Relaxed surfaces of Cu2HgSiSe3S (Cm)

Miller indices refer to the conventional cell with roughly a = 8.1 Å, b = 8.1 Å, c = 6.7 Å, beta = 126.4°. A slab's termination, or an adsorbate's site, needn't be the most stable one. Unless it was free, the lattice is the bulk crystal's, which may come from another functional.

A (001) slab (6 Cu, 3 Hg, 3 S, 9 Se and 3 Si atoms), relaxed in r2SCAN with the first 11 atoms held:
24
Lattice="5.6838 0 0 -0.0175 5.6838 0 0 0 30.2223" pbc="T T F"
Se 5.492 5.509 11.293
Cu 4.218 1.55 12.431
Cu 1.537 4.223 12.431
Se 2.707 0.202 13.765
Se 0.194 2.707 13.765
Si 1.41 1.415 15.232
Hg 4.272 4.285 15.174
S 0.208 0.209 16.551
Se 2.691 2.699 16.654
Cu 4.42 1.413 17.792
Cu 1.4 4.424 17.792
Cu 1.377 4.222 8.268
Se 5.281 2.869 8.351
Se 3.145 5.595 8.358
Hg 1.393 1.403 9.72
Si 4.203 4.219 9.886
S 2.985 3.01 11.191
Se 5.589 3.065 19.124
Se 3.045 5.593 19.118
Hg 1.418 1.41 20.644
Si 4.255 4.267 20.573
S 3.18 2.986 21.908
Cu 1.494 4.274 22.075
Se 5.371 5.613 22.102

A (010) slab (6 Cu, 3 Hg, 3 S, 9 Se and 3 Si atoms), relaxed in r2SCAN:
24
Lattice="6.6693 0 0 -1.8948 6.451 0 0 0 25.9766" pbc="T T F"
Se 2.421 0.688 6.933
Cu 0.4 0.43 7.877
Se 1.744 4.112 8.788
Si 1.397 6.411 8.828
S 5.36 0.636 9.12
Hg -0.527 3.13 9.351
Se 2.189 0.756 10.716
Cu 4.714 6.379 10.87
Cu 2.183 3.201 10.994
Se 4.517 3.997 11.22
Se 5.84 0.886 12.988
Si -0.906 3.185 12.988
S 1.178 3.746 12.988
Hg 1.412 6.432 12.988
Se 4.517 3.997 14.757
Cu 2.183 3.201 14.983
Cu 4.714 6.379 15.106
Se 2.189 0.756 15.26
Hg -0.527 3.13 16.626
S 5.36 0.636 16.856
Si 1.397 6.411 17.148
Se 1.744 4.112 17.188
Cu 0.4 0.43 18.1
Se 2.421 0.688 19.044

A (001) slab (6 Cu, 3 Hg, 3 S, 9 Se and 3 Si atoms), relaxed in r2SCAN with the first 8 atoms held:
24
Lattice="5.6838 0 0 -0.0175 5.6838 0 0 0 28.8878" pbc="T T F"
Se 5.508 3.012 12.431
Se 2.995 5.517 12.431
Hg 1.407 1.411 13.84
Si 4.212 4.225 13.898
S 3.009 3.019 15.217
Se 5.492 5.509 15.319
Cu 4.218 1.55 16.457
Cu 1.537 4.223 16.457
Se 2.556 0.198 7.064
Se 0.19 2.557 7.064
Hg 4.196 4.209 8.052
Si 1.344 1.348 8.58
S 0.124 0.124 9.88
Se 2.665 2.673 9.948
Cu 4.335 1.362 11.032
Cu 1.349 4.34 11.032
Se 2.698 0.233 17.809
Se 0.224 2.699 17.809
Hg 3.643 3.654 19.069
Si 1.239 1.243 19.24
S 5.545 5.562 20.124
Cu 4.125 1.439 20.62
Cu 1.426 4.13 20.62
Se 2.052 2.058 21.33

A (110) slab (12 Cu, 6 Hg, 6 S, 18 Se and 6 Si atoms), relaxed in r2SCAN with the first 22 atoms held:
48
Lattice="6.6693 0 0 -1.8948 10.3164 0 0 0 29.2425" pbc="T T F"
Se 5.928 3.711 11.387
Se 1.646 8.869 11.387
Hg 3.406 3.136 12.104
Hg -0.876 8.295 12.104
Se 6.546 0.251 12.868
Se 2.264 5.409 12.868
Cu -0.011 4.796 13.442
Cu 2.376 9.955 13.442
S 3.163 1.483 14.167
S -1.119 6.641 14.167
Si 1.09 1.118 14.623
Si 3.477 6.276 14.623
Se -0.123 3.02 15.087
Se 2.264 8.178 15.087
Cu 4.271 2.593 15.81
Cu -0.011 7.751 15.81
Se 3.541 4.835 16.421
Se -0.741 9.994 16.421
Hg 1.019 4.261 17.138
Hg 3.406 9.419 17.138
Se 4.159 1.375 17.902
Se -0.123 6.533 17.902
Se 4.687 4.562 7.736
Se 0.574 9.364 7.678
Hg 5.354 2.233 8.098
Cu -1.381 8.916 8.85
Cu 2.669 3.96 8.922
S 1.231 5.655 8.998
S 5.589 0.146 9.183
Si 1.489 10.169 9.498
Si -0.726 5.221 9.621
Se 2.298 1.881 10.012
Se 4.61 7.043 10.091
Cu 2.285 6.606 10.744
Cu 0.011 1.468 10.755
Cu 1.918 0.662 18.531
Cu 4.3 5.825 18.577
S 0.832 2.564 19.145
S 3.128 7.72 19.151
Si 5.393 2.403 19.611
Si 1.092 7.177 19.741
Se -0.271 9.117 20.119
Cu 1.987 4.122 20.23
Se 4.341 4.234 20.357
Cu 4.009 9.292 20.406
Hg 3.389 0.091 21.228
Se 5.641 1.035 21.547
Se 1.07 5.904 21.498

A (11-1) slab (12 Cu, 6 Hg, 6 S, 18 Se and 6 Si atoms), relaxed in r2SCAN with the first 22 atoms held:
48
Lattice="6.7039 0 0 -1.9243 10.314 0 0 0 29.168" pbc="T T F"
Se 4.562 0.849 11.354
Se 0.248 6.006 11.354
Hg 0.337 1.471 12.079
Hg 2.726 6.628 12.079
S 3.843 4.344 12.845
S -0.471 9.501 12.845
Cu -0.734 4.981 13.321
Cu 1.656 10.138 13.321
Se 0.562 3.111 14.156
Se 2.952 8.268 14.156
Si 2.8 3.502 14.532
Si -1.515 8.659 14.532
Se 3.949 1.558 14.992
Se -0.365 6.715 14.992
Cu 6.141 1.966 15.974
Cu 1.827 7.123 15.974
Se 2.692 4.893 16.364
Se -1.622 10.05 16.364
Hg 2.781 0.357 17.089
Hg 5.17 5.514 17.089
S -0.417 3.231 17.855
S 1.973 8.388 17.855
S 1.289 5.472 7.751
S 5.805 0.027 7.868
Hg 5.087 2.258 8.098
Cu 3.041 6.179 8.814
Cu 1.023 0.651 8.907
Se 0.613 9.164 8.891
Se 4.804 4.473 9.097
Si 0.441 4.715 9.458
Si 2.681 9.675 9.58
Se 1.519 2.688 9.988
Se 3.999 7.853 10.085
Cu 3.757 3.124 10.893
Cu -0.402 8.316 10.893
Cu 1.689 3.912 18.343
Cu 4.059 9.118 18.383
Se 2.967 2.026 19.148
Se -1.241 7.209 19.129
Si 5.25 2.225 19.499
Si 0.982 7.743 19.645
Se 2.243 5.738 19.94
Se 6.193 0.327 20.21
Cu 1.824 0.303 20.291
Cu 4.578 5.521 20.441
Hg 0.479 4.545 21.147
Se 4.998 3.484 21.519
Se 1.02 8.928 21.465
